Relaxed point defects in SbAl4In4As7 (P2221)

Each is one defect in a periodic cell, named by the atoms that it adds and removes. Nearby atoms may have rearranged, and its site needn't be the most stable one. Unless it was free, the lattice is the bulk crystal's, which may come from another functional.

One interstitial H atom (Al32As56HIn32Sb8, charge +1), loosely relaxed in r2SCAN+rVV10:
129
Lattice="0 0 -11.8603 11.8588 0 -5.9302 0 -23.6152 0" pbc="T T T"
Al 11.741 -21.949 -16.406
In 11.84 -16.108 -16.306
Al 11.844 -10.36 -16.312
In 11.837 -4.603 -16.313
In 8.87 -1.665 -16.294
As 7.397 -8.918 -14.983
As 7.456 -20.472 -14.924
As 10.212 -17.58 -14.833
As 10.517 -11.802 -14.828
As 10.206 -6.03 -14.82
Sb 10.519 -0.007 -14.817
As 7.398 -14.69 -14.676
As 7.397 -3.139 -14.673
Al 8.878 -16.132 -13.35
Al 11.846 -1.743 -13.369
In 8.896 -21.978 -13.308
In 5.923 -19.011 -13.345
In 11.809 -18.999 -13.291
Al 5.916 -13.245 -13.346
Al 11.844 -13.242 -13.347
In 8.881 -10.357 -13.345
In 5.919 -7.476 -13.344
In 11.847 -7.48 -13.345
Al 2.955 -4.595 -13.329
Al 8.879 -4.585 -13.342
Al 5.905 -1.719 -13.34
As 4.432 -14.688 -12.016
As 10.362 -14.692 -12.025
As 4.416 -3.131 -11.993
As 10.351 -3.13 -12.006
As 1.606 -17.559 -11.879
As 7.553 -17.574 -11.86
As 1.312 -11.803 -11.866
As 7.244 -11.804 -11.864
As 1.622 -6.036 -11.858
As 7.553 -6.026 -11.862
Sb 1.31 -0.011 -11.874
Sb 7.222 -0.006 -11.855
As 4.421 -20.479 -11.735
As 10.352 -20.487 -11.689
As 4.434 -8.915 -11.708
As 10.361 -8.914 -11.706
Al 5.92 -21.87 -10.396
Al 2.982 -18.98 -10.445
Al 8.881 -19.01 -10.379
In 5.916 -16.123 -10.379
In 11.845 -16.122 -10.384
In 2.951 -13.236 -10.383
In 8.881 -13.245 -10.383
Al 5.916 -10.359 -10.382
Al 11.844 -10.358 -10.38
Al 2.953 -7.476 -10.375
Al 8.879 -7.471 -10.378
In 5.915 -4.594 -10.377
In 11.839 -4.597 -10.384
In 2.913 -1.678 -10.37
In 8.876 -1.656 -10.377
Al 11.837 -21.883 -10.335
As 1.307 -20.361 -9.222
As 7.409 -20.475 -9.059
As 1.469 -8.918 -9.053
As 7.4 -8.918 -9.055
Sb 4.653 -0.052 -8.952
As 4.275 -17.589 -8.898
As 10.207 -17.571 -8.903
As 4.588 -11.801 -8.899
As 10.517 -11.804 -8.899
As 4.284 -6.034 -8.892
As 10.213 -6.035 -8.892
Sb 10.516 -0.007 -8.888
As 7.431 -3.159 -8.753
As 1.473 -14.686 -8.741
As 7.398 -14.69 -8.741
As 1.479 -3.163 -8.745
H 2.174 -21.319 -8.469
In 8.844 -21.979 -7.435
In 5.943 -19.011 -7.44
In 11.834 -19.014 -7.422
Al 2.95 -16.133 -7.419
Al 8.88 -16.13 -7.412
Al 5.914 -13.242 -7.418
Al 11.845 -13.244 -7.419
In 2.953 -10.356 -7.415
In 8.881 -10.359 -7.416
In 5.922 -7.481 -7.412
In 11.85 -7.484 -7.415
Al 2.961 -4.6 -7.406
Al 8.894 -4.598 -7.405
Al 5.95 -1.75 -7.414
Al 11.836 -1.724 -7.409
In 3.347 -22.342 -6.962
As 4.428 -14.689 -6.095
As 10.358 -14.685 -6.089
As 4.42 -3.131 -6.076
As 10.348 -3.134 -6.063
As 1.635 -17.588 -5.926
As 7.549 -17.575 -5.926
As 1.311 -11.798 -5.937
As 7.239 -11.801 -5.935
As 1.622 -6.031 -5.931
As 7.553 -6.03 -5.929
Sb 1.242 -0.047 -5.867
Sb 7.23 -0.007 -5.919
As 10.301 -20.47 -5.834
As 4.431 -8.912 -5.775
As 10.362 -8.916 -5.777
As 4.518 -20.424 -5.696
In 5.909 -16.117 -4.454
In 2.949 -13.234 -4.459
In 8.877 -13.235 -4.451
Al 5.913 -10.358 -4.45
Al 5.984 -21.899 -4.377
Al 2.939 -19.019 -4.417
Al 8.876 -19.022 -4.449
Al 2.951 -7.471 -4.444
Al 8.88 -7.475 -4.446
In 5.915 -4.592 -4.448
In 2.941 -1.702 -4.407
As 1.484 -20.48 -3.092
As 1.472 -8.921 -3.122
As 4.282 -17.573 -2.964
As 4.589 -11.806 -2.97
As 4.279 -6.027 -2.96
Sb 4.591 -0.006 -2.968
As 1.47 -14.684 -2.823
As 1.462 -3.163 -2.798
In 2.954 -21.973 -1.486
Al 2.95 -16.118 -1.493
In 2.954 -10.362 -1.485

One interstitial H atom (Al32As56HIn32Sb8, charge -1), loosely relaxed in r2SCAN+rVV10:
129
Lattice="0 0 -11.8603 11.8588 0 -5.9302 0 -23.6152 0" pbc="T T T"
Al 8.901 -19.042 -16.299
In 8.898 -13.257 -16.304
Al 11.852 -10.358 -16.301
Al 8.907 -7.414 -16.252
In 11.781 -4.617 -16.257
As 7.428 -20.498 -14.977
As 7.41 -8.92 -14.986
As 7.44 -3.125 -14.954
As 10.23 -17.599 -14.812
As 10.53 -11.814 -14.818
Sb 10.565 -0.007 -14.819
As 7.418 -14.706 -14.665
As 10.085 -5.909 -14.698
In 5.912 -7.485 -13.353
In 11.791 -7.417 -13.378
In 8.915 -21.961 -13.348
In 5.943 -19.059 -13.335
Al 2.973 -16.154 -13.337
Al 8.902 -16.148 -13.335
Al 5.932 -13.265 -13.334
In 2.954 -10.365 -13.336
In 8.887 -10.357 -13.338
Al 8.606 -4.29 -13.152
Al 6.3 -2.058 -13.088
H 7.43 -3.113 -12.208
As 4.452 -14.711 -12.003
As 10.382 -14.704 -12.002
As 4.414 -3.179 -11.97
As 10.403 -3.081 -11.982
Sb 1.346 -23.609 -11.874
As 1.645 -17.597 -11.853
As 7.576 -17.596 -11.857
As 7.256 -11.817 -11.856
Sb 7.296 -23.58 -11.83
As 1.322 -11.815 -11.85
As 7.523 -6.073 -11.839
As 1.607 -6.022 -11.842
As 4.43 -20.494 -11.72
As 10.388 -20.49 -11.708
As 4.432 -8.922 -11.699
As 10.383 -8.925 -11.709
Al 0.019 -21.917 -10.379
Al 5.928 -21.899 -10.379
Al 2.976 -19.044 -10.375
Al 8.911 -19.038 -10.38
In 0.004 -16.157 -10.372
In 5.937 -16.162 -10.366
In 2.966 -13.258 -10.37
In 8.899 -13.25 -10.366
Al 5.921 -10.371 -10.38
Al 11.857 -10.364 -10.374
Al 2.946 -7.469 -10.37
Al 8.896 -7.484 -10.385
In 5.9 -4.625 -10.352
In 2.965 -1.651 -10.383
In 8.934 -1.614 -10.351
As 7.413 -8.937 -9.058
As 1.51 -20.494 -9.036
As 7.427 -20.473 -9.049
As 1.455 -8.905 -9.038
Sb 10.572 -23.595 -8.851
As 4.304 -17.61 -8.878
As 10.241 -17.608 -8.884
As 4.594 -11.807 -8.884
As 10.531 -11.803 -8.877
As 4.264 -6.056 -8.853
As 10.218 -6.026 -8.907
Sb 4.617 -0.007 -8.903
As 1.482 -3.139 -8.774
As 7.424 -3.135 -8.774
As 1.485 -14.709 -8.732
As 7.419 -14.708 -8.733
In 2.982 -21.978 -7.403
In 8.895 -21.946 -7.417
In 5.937 -19.066 -7.385
In 0.019 -19.048 -7.407
Al 2.974 -16.153 -7.407
Al 8.904 -16.159 -7.408
Al 0.001 -13.26 -7.407
Al 5.933 -13.256 -7.41
In 2.945 -10.349 -7.407
In 8.894 -10.344 -7.39
In 5.925 -7.503 -7.417
In 11.847 -7.465 -7.407
Al 2.931 -4.579 -7.412
Al 8.883 -4.576 -7.43
Al 0.045 -1.708 -7.4
Al 5.942 -1.728 -7.427
As 4.455 -14.705 -6.08
As 10.38 -14.709 -6.08
As 10.406 -3.151 -6.121
As 4.402 -3.113 -6.107
Sb 7.235 -23.59 -5.961
As 7.57 -6.058 -5.961
As 1.652 -17.598 -5.922
As 7.575 -17.598 -5.923
As 1.326 -11.817 -5.922
As 7.258 -11.814 -5.925
As 1.617 -6.04 -5.936
Sb 1.369 -0.012 -5.898
As 10.375 -20.487 -5.771
As 4.44 -8.93 -5.76
As 4.453 -20.519 -5.749
As 10.367 -8.894 -5.744
In 8.966 -1.595 -4.566
In 0.005 -4.573 -4.454
In 5.883 -4.616 -4.547
Al 5.9 -21.982 -4.371
Al 0.021 -21.916 -4.441
Al 2.979 -19.05 -4.442
In 0.011 -16.156 -4.439
In 5.937 -16.154 -4.441
In 2.971 -13.258 -4.444
Al 5.928 -10.371 -4.44
Al 2.953 -7.468 -4.446
In 3.072 -1.588 -4.378
As 1.528 -20.511 -3.103
As 1.475 -8.92 -3.113
As 4.305 -17.6 -2.957
As 4.602 -11.817 -2.951
As 4.283 -6.023 -2.968
As 1.525 -3.126 -2.851
As 1.49 -14.704 -2.801
Sb 4.804 -0.152 -2.781
In 3.045 -22.04 -1.535
In 0.028 -19.068 -1.476
Al 0.002 -13.259 -1.476
Al 2.944 -4.583 -1.472
Al 0.049 -1.723 -1.493

One interstitial H atom (Al32As56HIn32Sb8, atomic moments summing to 0.5 μB), loosely relaxed in r2SCAN+rVV10:
129
Lattice="0 0 -11.8603 11.8588 0 -5.9302 0 -23.6152 0" pbc="T T T"
In 8.891 -13.253 -16.302
Al 11.849 -10.37 -16.301
Al 8.902 -7.449 -16.282
In 11.812 -4.605 -16.281
As 7.444 -20.455 -14.983
As 7.411 -8.923 -14.988
As 7.473 -3.168 -14.905
As 10.234 -17.585 -14.819
As 10.526 -11.815 -14.815
As 10.161 -5.984 -14.756
Sb 10.606 -0.001 -14.797
As 7.414 -14.703 -14.665
In 8.953 -21.91 -13.385
In 11.829 -7.462 -13.358
In 5.943 -19.032 -13.334
Al 2.97 -16.147 -13.334
Al 8.9 -16.142 -13.337
Al 5.93 -13.262 -13.332
In 2.953 -10.365 -13.333
In 8.888 -10.36 -13.338
In 5.919 -7.5 -13.346
Al 8.767 -4.464 -13.271
Al 6.384 -2.25 -12.959
Sb 7.174 -23.502 -11.986
As 4.45 -14.706 -12.001
As 10.379 -14.701 -12.004
As 4.379 -3.198 -11.951
H 7.446 -3.102 -12.036
As 10.407 -3.109 -12.017
Sb 1.299 -23.594 -11.935
As 7.577 -17.587 -11.853
As 1.323 -11.814 -11.85
As 7.254 -11.813 -11.858
As 7.536 -6.065 -11.853
As 1.635 -17.582 -11.85
As 1.608 -6.038 -11.845
As 4.414 -20.457 -11.715
As 10.393 -20.477 -11.703
As 4.431 -8.922 -11.695
As 10.38 -8.926 -11.704
In 8.819 -1.679 -10.469
Al 0.021 -21.901 -10.389
Al 5.89 -21.866 -10.372
Al 2.962 -19.016 -10.364
Al 8.907 -19.028 -10.377
In 0.003 -16.131 -10.372
In 5.937 -16.148 -10.365
In 2.967 -13.252 -10.37
In 8.897 -13.246 -10.371
Al 5.922 -10.37 -10.378
Al 11.856 -10.365 -10.37
Al 2.943 -7.481 -10.364
Al 8.892 -7.483 -10.385
In 2.932 -1.621 -10.409
In 5.885 -4.658 -10.346
As 7.422 -20.474 -9.052
As 7.414 -8.936 -9.057
As 1.508 -20.489 -9.034
As 1.464 -8.927 -9.04
As 4.302 -17.595 -8.875
As 10.238 -17.6 -8.886
As 4.598 -11.808 -8.884
As 10.53 -11.806 -8.881
As 10.216 -6.023 -8.904
Sb 4.608 -0.004 -8.908
Sb 10.476 0.001 -8.935
As 4.26 -6.073 -8.84
As 1.499 -3.134 -8.778
As 7.394 -3.143 -8.774
As 1.487 -14.698 -8.73
As 7.419 -14.698 -8.736
Al 11.845 -1.731 -7.468
In 2.992 -21.956 -7.399
In 8.884 -21.943 -7.414
In 0.017 -19.028 -7.413
In 5.936 -19.047 -7.391
Al 2.972 -16.141 -7.403
Al 8.903 -16.144 -7.414
Al 0 -13.256 -7.403
Al 5.931 -13.256 -7.408
In 2.952 -10.365 -7.403
In 8.889 -10.36 -7.397
In 5.923 -7.524 -7.409
In 11.841 -7.476 -7.409
Al 2.943 -4.578 -7.406
Al 8.879 -4.577 -7.432
Al 0.084 -1.719 -7.375
Al 5.934 -1.725 -7.418
As 4.45 -14.697 -6.076
As 10.375 -14.698 -6.08
As 4.422 -3.12 -6.081
As 10.384 -3.144 -6.109
As 7.571 -6.063 -5.966
Sb 7.235 -23.59 -5.942
As 1.647 -17.589 -5.923
As 7.571 -17.581 -5.932
As 1.324 -11.815 -5.918
As 7.252 -11.813 -5.923
As 1.623 -6.036 -5.935
Sb 1.42 -0.009 -5.859
As 10.37 -20.482 -5.78
As 4.434 -8.934 -5.754
As 10.368 -8.914 -5.758
As 4.458 -20.504 -5.745
Al 8.91 -19.01 -4.457
In 0.004 -4.586 -4.455
In 5.9 -4.639 -4.525
In 8.968 -1.59 -4.52
Al 0.016 -21.916 -4.439
Al 5.931 -21.936 -4.371
Al 2.974 -19.035 -4.445
In 0.007 -16.144 -4.439
In 5.931 -16.144 -4.442
In 2.966 -13.254 -4.437
Al 5.923 -10.375 -4.436
Al 2.954 -7.47 -4.442
In 3.112 -1.627 -4.319
As 1.513 -20.496 -3.11
As 1.474 -8.918 -3.112
As 4.299 -17.593 -2.957
As 4.29 -6.033 -2.962
As 4.598 -11.815 -2.947
As 1.486 -14.702 -2.799
As 1.513 -3.135 -2.835
Sb 4.857 -0.08 -2.71
In 3.026 -21.984 -1.522
In 0.022 -19.047 -1.474
Al 0 -13.255 -1.476
Al 2.938 -4.609 -1.474
